Relaxed structures from a DFT study of an O vacancy holding one H in amorphous Ga-Zn oxide (Ga:Zn = 5:1)

They can include metastable forms and reference structures, such as a clean host or a free molecule. Learned potentials proposed many of the starting structures, and made any amorphous part.

A periodic cell (Ga60HO101Zn12, charge +1), relaxed in r2SCAN:
174
Lattice="12.8269 0 0 0 12.8269 0 0 0 12.8269" pbc="T T T"
O 5.366 6.03 0.19
Ga 8.537 11.953 0.17
Ga 5.167 12.722 0.209
Ga 1.543 4.124 0.325
O 8.088 5.197 0.314
O 2.484 8.626 0.271
Ga 8.481 9.048 0.349
O 10.315 8.942 0.593
Ga 6.331 4.563 0.74
Ga 3.846 9.803 0.722
O 0.079 10.475 0.706
O 6.69 2.741 0.759
Ga 1.325 11.862 0.861
O 12.479 4.97 1.007
O 11.278 0.951 1.077
Ga 11.069 10.618 1.116
O 12.723 7.754 1.22
Ga 0.326 1.7 1.302
Ga 5.766 7.676 1.31
O 4.038 0.729 1.407
Ga 3.63 2.469 1.434
O 2.202 5.548 1.416
O 6.598 12.423 1.41
Ga 1.212 9.098 1.561
O 7.486 8.311 1.777
O 2.462 10.723 1.762
O 9.264 11.148 1.752
O 1.862 2.866 1.905
Ga 8.74 4.888 2.011
Zn 7.089 1.396 2.099
Ga 0.657 6.341 2.102
O 4.984 9.529 2.187
O 4.618 3.863 2.3
O 0.988 0.155 2.384
O 9.775 3.428 2.469
Ga 11.459 4.414 2.451
O 10.141 5.97 2.461
Ga 10.55 1.704 2.603
O 6.996 4.944 2.587
Ga 3.603 5.481 2.559
O 4.753 6.865 2.629
O 12.216 2.715 2.705
Zn 5.712 11.287 2.834
O 1.647 7.832 3.031
O 11.692 10.739 3.018
O 8.848 0.91 3.113
Ga 8.932 11.903 3.356
Ga 7.759 8.931 3.532
O 12.497 5.583 3.591
Ga 12.647 12.198 3.605
Zn 2.742 12.779 3.603
Ga 5.955 3.912 3.724
O 6.776 2.287 3.792
Zn 4.514 8.443 3.755
Zn 1.777 3.322 3.915
Ga 10.658 6.939 3.92
O 9.511 8.503 3.87
O 7.404 10.833 3.858
O 11.374 0.641 3.966
O 4.36 11.793 4.12
O 2.931 5.033 4.248
O 11.965 8.209 4.216
O 2.908 1.789 4.4
Ga 10.872 9.747 4.415
O 6.363 8.284 4.502
Ga 0.865 7.75 4.701
Ga 8.322 1.905 4.83
O 9.745 11.246 4.853
O 1.13 12.056 4.87
Ga 11.887 1.984 5.16
O 0.275 3.356 5.171
O 10.089 2.614 5.336
O 5.553 4.727 5.345
O 3.651 7.673 5.267
O 10.598 5.884 5.487
Ga 12.376 5.045 5.637
Ga 3.97 5.836 5.566
O 8.229 0.267 5.811
O 1.371 9.146 5.833
Ga 8.011 11.108 5.829
Ga 4.785 11.784 5.888
O 0.735 6.423 6.012
Ga 3.404 1.741 6.134
Ga 6.842 7.982 6.242
O 8.225 9.228 6.211
O 7.508 2.796 6.311
O 11.282 9.811 6.298
O 7.625 6.323 6.409
O 4.904 0.726 6.454
O 12.005 0.705 6.54
Ga 3.107 8.927 6.528
Ga 0.789 12.636 6.568
Zn 10.158 0.024 6.695
O 6.377 11.226 6.727
Ga 7.055 4.532 6.76
Zn 6.729 1.086 6.922
O 3.928 10.494 6.887
Ga 9.456 6.236 6.962
Ga 10.039 3.234 7.113
Ga 0.101 9.666 7.058
O 2.173 0.788 7.202
O 11.738 4.079 7.28
Ga 9.748 9.31 7.259
O 3.199 3.043 7.417
O 4.066 5.919 7.416
O 5.589 8.384 7.506
O 9.274 11.191 7.537
O 8.948 4.585 7.631
O 0.779 11.225 7.746
Zn 1.134 7.067 7.846
O 9.929 7.661 7.931
O 9.87 1.634 8
O 2.785 8.11 8.132
Ga 4.197 4.295 8.219
Ga 5.512 10.196 8.205
O 6.077 4.211 8.352
O 12.783 8.546 8.473
O 7.176 0.392 8.74
Ga 4.44 7.474 8.728
Ga 2.317 1.7 8.83
O 1.08 5.452 8.817
Ga 12.686 4.071 8.881
Ga 8.099 11.512 8.942
O 7.138 10.072 9.258
O 4.692 11.602 9.261
Ga 8.764 1.242 9.351
O 0.94 2.722 9.603
Ga 1.042 11.412 9.584
Zn 5.378 0.467 9.724
O 3.936 1.771 9.805
O 1.442 0.316 9.916
Ga 11.695 9.042 9.871
O 4.823 9.066 9.938
H 10.15 9.176 9.868
O 3.547 4.459 9.954
Ga 6.569 4.951 9.999
O 5.516 6.51 10.018
O 12.134 10.938 10.048
O 9.28 12.406 10.048
O 11.44 4.348 10.158
O 8.299 5.399 10.3
Ga 2.062 5.505 10.348
Zn 9.609 3.966 10.442
O 8.273 2.547 10.459
O 2.122 10.277 10.521
Ga 3.922 10.581 10.557
O 2.956 7.068 10.781
Ga 10.94 12.062 10.814
O 11.461 1.006 10.997
Ga 4.211 3.106 11.043
Zn 6.693 9.22 10.978
Ga 0.49 1.474 11.11
O 5.966 3.707 11.282
O 12.571 8.265 11.266
Zn 1.667 8.504 11.338
O 5.891 0.813 11.605
Ga 4.625 7.032 11.594
O 0.936 5.163 11.702
Ga 8.793 6.289 11.825
O 7.998 7.915 11.802
Ga 7.194 2.119 11.921
Ga 11.847 4.581 12.014
O 10.634 6.244 12.089
O 10.298 3.482 12.336
O 7.651 10.487 12.346
O 4.308 11.194 12.328
Ga 10.416 1.681 12.442
O 10.365 11.525 12.43
O 0.239 2.814 12.485
O 3.281 3.289 12.598
O 5.19 8.539 12.551
O 1.101 0.504 12.677
O 8.653 0.958 12.66
Ga 11.526 7.72 12.688

A periodic cell (Ga60HO101Zn12, charge +1), relaxed in HSE06:
174
Lattice="12.8269 0 0 0 12.8269 0 0 0 12.8269" pbc="T T T"
O 5.387 6.028 0.177
Ga 8.55 11.952 0.167
Ga 5.173 12.716 0.2
Ga 1.54 4.124 0.33
O 8.103 5.214 0.324
O 2.482 8.639 0.271
Ga 8.485 9.051 0.347
O 10.316 8.946 0.591
O 6.7 2.756 0.743
Ga 6.353 4.576 0.749
Ga 3.843 9.808 0.721
O 0.075 10.478 0.733
Ga 1.316 11.865 0.881
O 12.479 4.973 1.003
O 11.273 0.963 1.083
Ga 11.066 10.617 1.122
O 12.73 7.754 1.206
Ga 0.326 1.702 1.305
Ga 5.766 7.681 1.298
O 4.051 0.749 1.37
Ga 3.632 2.478 1.417
O 2.195 5.542 1.429
O 6.585 12.427 1.417
Ga 1.214 9.099 1.559
O 7.481 8.323 1.769
O 2.459 10.722 1.756
O 9.268 11.158 1.752
O 1.869 2.863 1.904
Ga 8.752 4.892 2.016
Zn 7.09 1.402 2.087
Ga 0.653 6.347 2.099
O 4.981 9.531 2.179
O 4.62 3.862 2.303
O 0.981 0.153 2.398
Ga 11.469 4.418 2.45
O 9.787 3.437 2.473
O 10.143 5.97 2.474
Ga 10.554 1.714 2.607
O 7.007 4.936 2.585
Ga 3.604 5.475 2.556
O 4.752 6.861 2.606
O 12.22 2.72 2.695
Zn 5.704 11.288 2.839
O 1.627 7.84 3.033
O 11.678 10.754 3.028
O 8.853 0.914 3.115
Ga 8.927 11.909 3.353
Ga 7.763 8.936 3.524
O 12.496 5.593 3.584
Ga 12.634 12.208 3.613
Ga 5.959 3.912 3.717
Zn 4.535 8.427 3.748
Zn 2.72 12.772 3.654
O 6.784 2.294 3.782
Zn 1.784 3.319 3.924
Ga 10.658 6.942 3.923
O 9.509 8.504 3.869
O 7.407 10.832 3.854
O 11.378 0.661 3.97
O 4.355 11.793 4.136
O 2.946 5.032 4.247
O 11.956 8.215 4.218
O 2.891 1.78 4.437
Ga 10.862 9.751 4.414
O 6.38 8.278 4.497
Ga 0.85 7.753 4.7
Ga 8.318 1.906 4.828
O 9.736 11.247 4.847
O 1.105 12.06 4.886
Ga 11.877 1.993 5.172
O 0.254 3.366 5.161
O 10.081 2.615 5.343
O 5.565 4.735 5.33
O 3.668 7.671 5.267
O 10.602 5.891 5.49
Ga 12.369 5.05 5.641
Ga 3.983 5.836 5.558
O 8.223 0.268 5.802
O 1.373 9.134 5.842
Ga 8.012 11.106 5.822
Ga 4.788 11.773 5.897
O 0.724 6.426 6.006
Ga 3.401 1.727 6.161
Ga 6.856 7.981 6.235
O 8.228 9.232 6.205
O 7.496 2.798 6.3
O 11.281 9.814 6.293
O 7.628 6.321 6.402
O 4.897 0.711 6.465
O 11.997 0.713 6.542
Ga 3.11 8.913 6.528
Ga 0.775 12.646 6.583
Zn 10.144 0.036 6.7
O 6.382 11.22 6.724
Ga 7.055 4.532 6.753
Zn 6.728 1.084 6.917
O 3.943 10.471 6.884
Ga 9.453 6.237 6.958
Ga 10.039 3.238 7.116
Ga 0.1 9.672 7.052
O 2.157 0.791 7.223
O 11.739 4.074 7.284
Ga 9.748 9.313 7.251
O 3.212 3.028 7.437
O 4.074 5.91 7.403
O 5.612 8.377 7.507
O 9.27 11.19 7.53
O 8.945 4.586 7.615
Zn 1.131 7.06 7.844
O 0.763 11.231 7.751
O 9.918 7.665 7.918
O 9.857 1.643 8
O 2.801 8.086 8.126
Ga 4.198 4.297 8.217
Ga 5.52 10.188 8.204
O 6.077 4.223 8.342
O 12.782 8.549 8.459
O 7.18 0.392 8.739
Ga 4.461 7.468 8.713
O 1.07 5.452 8.831
Ga 2.308 1.698 8.85
Ga 12.682 4.07 8.889
Ga 8.099 11.517 8.931
O 7.142 10.08 9.256
O 4.699 11.588 9.262
Ga 8.763 1.237 9.354
O 0.924 2.711 9.604
Ga 1.039 11.412 9.589
Zn 5.368 0.458 9.731
O 3.92 1.76 9.828
H 10.154 9.182 9.831
O 1.431 0.314 9.932
O 3.538 4.456 9.945
Ga 11.703 9.045 9.861
O 4.832 9.058 9.931
Ga 6.566 4.946 9.993
O 5.504 6.498 10.013
O 9.288 12.401 10.033
O 12.134 10.939 10.053
O 11.439 4.347 10.163
O 8.29 5.392 10.315
Ga 2.059 5.504 10.353
O 8.288 2.532 10.47
Zn 9.608 3.965 10.463
O 2.13 10.275 10.502
Ga 3.928 10.567 10.553
O 2.949 7.056 10.807
Ga 10.938 12.059 10.816
O 11.457 0.999 11.01
Ga 4.202 3.114 11.038
Zn 6.712 9.221 10.97
Ga 0.48 1.469 11.123
O 5.961 3.686 11.249
O 12.564 8.275 11.262
Zn 1.667 8.508 11.339
O 5.91 0.796 11.601
Ga 4.625 7.028 11.589
O 0.936 5.147 11.701
Ga 8.799 6.294 11.824
O 8.014 7.921 11.8
Ga 7.189 2.115 11.913
Ga 11.851 4.581 12.014
O 10.636 6.251 12.086
O 10.31 3.478 12.339
O 7.664 10.49 12.349
O 4.315 11.185 12.321
Ga 10.413 1.68 12.448
O 10.372 11.526 12.433
O 0.245 2.81 12.492
O 5.184 8.531 12.546
O 3.279 3.307 12.594
O 1.086 0.498 12.692
O 8.654 0.952 12.66
Ga 11.526 7.726 12.683

A periodic cell (Ga60O102Zn12), relaxed in r2SCAN:
174
Lattice="12.8269 0 0 0 12.8269 0 0 0 12.8269" pbc="T T T"
O 5.38 6.045 0.118
O 8.116 5.191 0.23
Ga 8.572 11.933 0.209
Ga 5.158 12.715 0.188
Ga 1.546 4.126 0.305
O 2.491 8.651 0.262
Ga 8.487 8.991 0.365
Ga 6.356 4.56 0.59
O 10.315 8.918 0.644
O 6.696 2.741 0.693
O 0.086 10.466 0.725
Ga 3.885 9.783 0.765
Ga 1.342 11.851 0.857
O 11.301 0.993 1.033
O 12.484 4.938 0.992
O 12.76 7.735 1.16
Ga 11.079 10.597 1.169
Ga 0.334 1.688 1.297
Ga 5.801 7.567 1.31
O 4.023 0.726 1.382
Ga 3.627 2.469 1.415
O 2.213 5.549 1.396
O 6.609 12.419 1.364
Ga 1.226 9.098 1.564
O 7.507 8.239 1.789
O 2.475 10.722 1.774
O 9.311 11.172 1.798
O 1.851 2.863 1.893
Ga 8.751 4.873 1.933
Zn 7.115 1.395 2.024
Ga 0.661 6.33 2.08
O 5.005 9.532 2.245
O 4.591 3.853 2.296
O 0.977 0.139 2.381
O 9.778 3.414 2.421
Ga 11.463 4.394 2.441
O 10.153 5.96 2.389
O 6.996 4.959 2.479
Ga 3.607 5.478 2.547
Ga 10.529 1.663 2.565
O 4.785 6.838 2.662
O 12.195 2.682 2.776
Zn 5.753 11.287 2.797
O 1.63 7.827 3.021
O 8.844 0.898 3.055
O 11.737 10.654 3.056
Ga 8.886 11.9 3.414
Ga 7.764 8.934 3.52
Ga 5.981 3.937 3.65
O 12.529 5.564 3.551
Ga 12.65 12.152 3.609
Zn 2.75 12.789 3.557
O 6.793 2.315 3.689
Zn 4.622 8.447 3.791
O 7.403 10.785 3.803
O 11.35 0.576 3.924
Zn 1.821 3.351 3.916
Ga 10.635 6.895 3.886
O 9.484 8.444 3.947
O 4.371 11.823 4.03
O 2.936 5.061 4.243
O 11.942 8.152 4.231
O 2.899 1.786 4.382
Ga 10.858 9.696 4.462
O 6.455 8.277 4.602
Ga 0.858 7.739 4.694
Ga 8.318 1.918 4.755
O 9.745 11.177 4.848
O 1.136 12.047 4.873
Ga 11.916 2.011 5.006
O 0.323 3.368 5.166
O 10.11 2.576 5.307
O 5.593 4.765 5.276
O 10.571 5.695 5.332
O 3.7 7.69 5.263
Ga 4.024 5.856 5.53
Ga 12.389 5.032 5.611
O 8.226 0.286 5.68
O 1.408 9.142 5.809
Ga 4.833 11.783 5.777
O 0.726 6.426 6.01
Ga 8.194 11.123 6.024
Ga 3.431 1.735 6.107
O 7.468 2.81 6.183
Ga 6.972 8.01 6.336
O 11.31 9.767 6.332
O 4.919 0.709 6.364
O 12.052 0.81 6.472
O 7.674 6.307 6.476
Ga 3.155 8.959 6.505
O 8.384 9.203 6.536
Ga 0.801 12.704 6.545
O 6.424 11.185 6.589
Zn 10.221 0.145 6.725
Ga 7.059 4.506 6.726
O 3.969 10.531 6.811
Zn 6.749 1.096 6.854
Ga 9.526 6.027 6.879
Ga 0.164 9.73 7.019
Ga 10.091 3.145 7.102
O 2.203 0.807 7.198
O 11.741 4.085 7.262
O 3.229 3.061 7.376
O 4.13 5.942 7.383
Ga 10.001 8.962 7.419
O 9.294 11.478 7.509
O 8.937 4.448 7.601
O 5.677 8.475 7.568
O 0.771 11.298 7.741
Zn 1.156 7.101 7.834
O 10.402 7.258 7.766
O 9.881 1.615 8.068
O 2.848 8.132 8.113
Ga 5.686 10.342 8.119
Ga 4.212 4.315 8.194
O 6.084 4.193 8.316
O 0.058 8.639 8.471
O 6.994 0.605 8.671
Ga 4.51 7.499 8.684
Ga 2.333 1.745 8.809
O 1.088 5.485 8.808
Ga 12.691 4.103 8.859
Ga 8.778 10.887 9.156
Ga 8.629 1.068 9.27
O 10.062 9.503 9.251
O 7.158 10.159 9.327
O 4.703 11.508 9.256
O 0.951 2.754 9.582
Ga 1.111 11.454 9.573
Zn 5.375 0.435 9.674
O 3.931 1.759 9.797
Ga 11.791 9.198 9.827
O 1.473 0.358 9.91
O 3.543 4.444 9.924
Ga 6.579 4.942 9.952
O 5.51 6.473 9.97
O 11.439 4.336 10.135
O 12.213 11.023 10.128
O 9.299 12.352 10.131
O 8.322 5.358 10.233
O 4.834 8.905 10.172
Ga 2.076 5.506 10.341
Zn 9.613 3.879 10.354
O 8.37 2.411 10.478
O 2.147 10.265 10.489
Ga 3.962 10.501 10.574
O 2.917 7.068 10.815
Ga 10.993 12.131 10.888
O 11.489 1.061 11.006
Ga 4.227 3.097 11.018
Zn 6.729 9.249 10.999
Ga 0.52 1.499 11.105
O 5.988 3.71 11.249
O 12.503 8.342 11.246
Zn 1.643 8.511 11.343
Ga 4.646 7.188 11.508
O 5.862 0.809 11.585
O 0.926 5.161 11.68
Ga 8.828 6.266 11.738
O 8.038 7.901 11.77
Ga 7.211 2.065 11.875
Ga 11.844 4.594 11.984
O 10.659 6.255 12.045
O 10.296 3.519 12.32
O 4.313 11.17 12.336
Ga 10.393 1.725 12.417
O 7.703 10.454 12.378
O 0.265 2.809 12.483
O 10.404 11.491 12.459
O 3.288 3.29 12.575
O 1.109 0.487 12.669
O 8.669 0.94 12.712
Ga 11.513 7.729 12.682
O 5.223 8.553 12.664

A periodic cell (Ga60HO101Zn12, net moment 1 μB), relaxed in r2SCAN:
174
Lattice="12.8269 0 0 0 12.8269 0 0 0 12.8269" pbc="T T T"
O 5.403 6.048 0.11
O 8.137 5.149 0.236
Ga 1.521 4.062 0.332
O 2.482 8.646 0.323
Ga 5.081 12.741 0.254
Ga 8.469 9.182 0.512
Ga 6.361 4.555 0.562
O 10.311 8.808 0.577
O 6.739 2.75 0.715
Ga 3.858 9.794 0.825
O 0.014 10.292 0.799
Ga 1.247 11.714 0.816
O 11.275 1.025 0.983
O 12.505 4.833 1.026
O 12.719 7.634 1.234
O 3.766 0.707 1.334
Ga 5.804 7.55 1.324
Ga 11.005 10.411 1.279
Ga 0.215 1.775 1.449
O 2.191 5.537 1.382
Ga 3.561 2.478 1.488
Ga 1.195 8.994 1.616
O 6.352 12.472 1.556
O 7.453 8.28 1.836
O 2.419 10.731 1.819
O 9.187 10.696 1.806
Zn 7.071 1.364 2.047
O 1.8 2.911 1.997
Ga 8.702 4.821 1.958
Ga 0.634 6.24 2.137
O 0.883 0.152 2.191
O 4.938 9.556 2.319
O 4.55 3.84 2.35
Ga 11.37 4.373 2.435
Ga 10.408 1.603 2.498
O 9.664 3.357 2.549
O 6.946 4.994 2.472
Ga 3.578 5.484 2.54
O 10.103 5.901 2.458
O 4.748 6.841 2.658
O 12.092 2.684 2.843
Zn 5.635 11.293 2.913
O 8.776 0.772 2.994
O 1.609 7.764 3.073
O 11.705 10.643 3.093
Ga 8.79 11.755 3.22
Ga 12.612 12.169 3.538
Zn 2.749 12.811 3.48
Ga 5.958 3.957 3.64
O 12.434 5.539 3.602
Ga 7.721 8.909 3.577
O 6.818 2.36 3.717
Zn 4.574 8.432 3.813
O 11.307 0.571 3.86
Ga 10.619 6.869 3.947
O 7.312 10.767 3.896
Zn 1.838 3.394 3.976
O 9.449 8.403 3.979
O 2.89 5.11 4.248
O 4.279 11.839 4.154
O 2.951 1.826 4.332
O 11.906 8.16 4.276
Ga 10.779 9.702 4.479
O 6.408 8.171 4.608
Ga 0.821 7.747 4.737
O 1.141 12.15 4.75
Ga 8.331 1.961 4.752
O 9.668 11.217 4.763
Ga 11.906 2.016 4.927
O 0.326 3.358 5.177
O 10.12 2.586 5.311
O 5.52 4.785 5.271
O 3.641 7.734 5.306
O 10.562 5.776 5.495
Ga 3.936 5.902 5.554
O 8.197 0.385 5.733
Ga 12.383 5.017 5.651
O 1.342 9.159 5.852
Ga 8.101 11.213 5.91
Ga 4.782 11.864 5.883
O 0.72 6.418 6.045
Ga 3.439 1.771 6.068
O 7.599 2.963 6.226
Ga 6.935 7.994 6.343
O 11.221 9.805 6.341
O 4.956 0.813 6.398
O 12.049 0.798 6.394
O 8.275 9.272 6.394
Ga 3.094 9.015 6.547
Ga 0.803 12.698 6.474
O 7.66 6.279 6.568
O 6.39 11.282 6.649
Zn 10.214 0.19 6.688
Ga 6.882 4.571 6.663
Zn 6.786 1.223 6.915
O 3.947 10.561 6.899
Ga 9.514 6.099 7.04
O 2.221 0.796 7.116
Ga 10.091 3.147 7.096
Ga 0.059 9.714 7.054
O 11.775 4.06 7.274
O 3.196 3.069 7.38
O 4.082 5.945 7.399
Ga 9.811 9.173 7.423
O 9.233 11.55 7.46
O 5.647 8.473 7.575
O 0.762 11.287 7.672
O 9.129 4.491 7.871
Zn 1.135 7.108 7.875
O 10.087 7.489 7.978
O 9.879 1.613 8.082
O 2.814 8.147 8.145
Ga 5.698 10.342 8.131
Ga 4.152 4.327 8.235
O 6.039 4.22 8.314
O 12.794 8.604 8.484
Ga 2.347 1.741 8.743
Ga 4.478 7.523 8.703
O 6.991 0.861 8.756
Ga 12.668 4.099 8.892
O 1.038 5.507 8.875
Ga 8.808 10.868 9.105
O 7.197 10.078 9.284
O 4.799 11.524 9.319
Ga 8.683 1.091 9.362
O 0.948 2.746 9.547
Ga 1.142 11.405 9.507
Zn 5.395 0.477 9.725
O 1.472 0.347 9.764
O 3.903 1.759 9.817
Zn 9.49 4.103 9.848
O 3.504 4.427 9.967
Ga 6.519 4.978 9.963
O 5.442 6.478 9.975
Ga 11.786 9.056 9.957
O 12.258 10.915 10.09
O 11.365 4.24 10.15
O 4.843 8.9 10.215
H 10.264 8.984 10.232
O 8.222 5.504 10.274
O 9.056 12.281 10.266
Ga 2.035 5.493 10.404
O 2.217 10.251 10.424
O 8.57 2.481 10.584
Ga 4.014 10.526 10.617
O 2.902 7.026 10.888
O 11.484 0.986 10.962
Ga 0.513 1.475 10.969
Zn 6.784 9.212 10.984
Ga 4.213 3.077 11.06
O 5.997 3.694 11.238
O 12.693 8.193 11.288
Zn 1.744 8.555 11.36
Ga 4.638 7.214 11.538
Ga 11.845 12.035 11.483
O 5.844 0.848 11.658
O 0.842 4.967 11.661
Ga 8.785 6.338 11.813
Ga 7.247 2.095 11.878
O 7.987 7.958 11.937
Ga 11.726 4.679 11.969
O 10.643 6.274 12.007
Ga 8.777 11.965 12.144
O 0.686 12.549 12.148
Ga 10.381 1.771 12.293
O 7.693 10.526 12.276
O 4.268 11.183 12.381
O 10.53 11.427 12.534
O 0.63 2.43 12.568
O 3.339 3.337 12.646
O 10.475 3.514 12.628
O 8.688 0.915 12.654
Ga 11.572 7.709 12.663
O 5.173 8.562 12.726

A periodic cell (Ga60HO101Zn12, net moment 1 μB), relaxed in HSE06:
174
Lattice="12.8269 0 0 0 12.8269 0 0 0 12.8269" pbc="T T T"
O 5.425 6.045 0.088
O 8.162 5.159 0.224
Ga 5.089 12.737 0.239
Ga 1.504 4.064 0.341
O 2.478 8.658 0.32
Ga 6.394 4.549 0.494
Ga 8.473 9.186 0.511
O 10.316 8.815 0.565
O 6.763 2.749 0.696
Ga 3.863 9.788 0.826
O 0.011 10.3 0.826
Ga 1.25 11.716 0.846
O 11.287 1.03 1.009
O 12.493 4.831 1.023
O 12.726 7.635 1.22
O 3.77 0.728 1.262
Ga 5.814 7.526 1.307
Ga 11.003 10.408 1.284
O 2.175 5.526 1.402
Ga 0.224 1.777 1.475
Ga 3.553 2.483 1.467
Ga 1.199 8.997 1.615
O 6.335 12.488 1.564
O 7.446 8.284 1.826
O 2.415 10.715 1.822
O 9.188 10.682 1.812
O 1.801 2.905 2.007
Ga 8.7 4.824 1.951
Zn 7.072 1.371 2.051
Ga 0.624 6.249 2.139
O 0.879 0.148 2.219
O 4.931 9.568 2.32
O 4.53 3.822 2.37
Ga 11.37 4.38 2.439
O 6.942 4.987 2.433
Ga 10.406 1.61 2.511
O 9.676 3.363 2.52
Ga 3.575 5.471 2.539
O 10.092 5.895 2.477
O 4.744 6.83 2.633
O 12.089 2.692 2.853
Zn 5.622 11.299 2.915
O 8.781 0.767 2.987
O 1.586 7.771 3.076
O 11.687 10.656 3.102
Ga 8.782 11.753 3.214
Ga 5.963 3.969 3.616
O 12.426 5.55 3.595
Ga 7.721 8.911 3.564
Ga 12.591 12.174 3.552
Zn 2.707 12.798 3.572
O 6.841 2.385 3.709
Zn 4.597 8.413 3.8
O 11.305 0.588 3.872
O 7.309 10.763 3.886
Zn 1.846 3.397 3.989
Ga 10.61 6.87 3.954
O 9.444 8.403 3.977
O 4.272 11.845 4.168
O 2.899 5.113 4.251
O 11.893 8.163 4.273
O 2.917 1.812 4.38
Ga 10.767 9.702 4.476
O 6.425 8.159 4.604
Ga 0.803 7.755 4.737
Ga 8.322 1.97 4.768
O 9.655 11.213 4.755
O 1.104 12.144 4.781
Ga 11.897 2.033 4.932
O 0.31 3.375 5.17
O 5.534 4.8 5.248
O 10.107 2.598 5.316
O 3.658 7.736 5.302
O 10.564 5.781 5.501
Ga 3.95 5.907 5.542
O 8.189 0.387 5.724
Ga 12.377 5.026 5.654
O 1.344 9.151 5.861
Ga 8.102 11.209 5.905
Ga 4.78 11.849 5.891
O 0.706 6.426 6.039
Ga 3.428 1.757 6.103
O 7.57 2.962 6.229
Ga 6.946 7.99 6.338
O 11.224 9.803 6.333
O 4.939 0.795 6.408
O 12.038 0.819 6.399
O 8.278 9.268 6.391
Ga 3.098 9.001 6.545
Ga 0.781 12.716 6.501
O 7.66 6.273 6.571
O 6.391 11.269 6.638
Zn 10.2 0.202 6.689
Ga 6.868 4.574 6.657
Zn 6.772 1.218 6.908
O 3.953 10.543 6.897
Ga 9.509 6.092 7.043
O 2.199 0.803 7.149
Ga 10.109 3.148 7.105
Ga 0.06 9.723 7.05
O 11.787 4.053 7.276
O 3.208 3.054 7.409
O 4.091 5.937 7.382
Ga 9.817 9.164 7.409
O 9.236 11.546 7.444
O 5.663 8.47 7.574
O 0.743 11.296 7.683
O 9.14 4.485 7.866
Zn 1.13 7.105 7.873
O 10.081 7.485 7.968
O 9.87 1.618 8.083
O 2.828 8.126 8.136
Ga 5.711 10.339 8.128
Ga 4.148 4.336 8.237
O 6.032 4.231 8.314
O 12.79 8.608 8.472
O 6.987 0.825 8.739
Ga 4.493 7.524 8.693
Ga 2.35 1.745 8.774
Ga 12.671 4.098 8.898
O 1.034 5.508 8.886
Ga 8.81 10.879 9.087
Ga 8.665 1.092 9.35
O 7.213 10.072 9.27
O 4.813 11.509 9.321
Ga 1.149 11.41 9.512
O 0.938 2.737 9.558
Zn 5.394 0.473 9.73
O 1.482 0.345 9.791
O 3.903 1.765 9.851
Zn 9.484 4.096 9.855
Ga 11.794 9.062 9.949
O 3.489 4.433 9.96
Ga 6.516 4.982 9.961
O 5.428 6.472 9.967
O 11.361 4.263 10.138
O 12.275 10.914 10.106
O 4.856 8.891 10.22
H 10.263 8.994 10.204
O 9.062 12.282 10.247
O 8.216 5.506 10.274
Ga 2.028 5.499 10.413
O 2.233 10.25 10.405
O 8.512 2.49 10.543
Ga 4.025 10.517 10.617
O 2.897 7.021 10.906
O 11.506 0.97 10.981
Ga 0.522 1.471 10.989
Zn 6.808 9.213 10.97
Ga 4.202 3.107 11.066
O 5.98 3.723 11.256
O 12.689 8.206 11.285
Zn 1.745 8.563 11.36
Ga 4.635 7.218 11.531
Ga 11.872 12.022 11.504
O 5.887 0.818 11.65
O 0.835 4.956 11.662
Ga 8.796 6.348 11.799
Ga 7.27 2.068 11.879
O 7.998 7.962 11.935
Ga 11.721 4.683 11.958
O 10.649 6.282 12.003
Ga 8.799 11.962 12.117
O 0.703 12.539 12.171
Ga 10.42 1.753 12.314
O 7.718 10.529 12.267
O 4.283 11.17 12.378
O 10.542 11.437 12.544
O 8.721 0.911 12.621
O 0.635 2.42 12.588
O 3.324 3.364 12.645
O 10.475 3.501 12.579
Ga 11.576 7.716 12.658
O 5.161 8.548 12.735
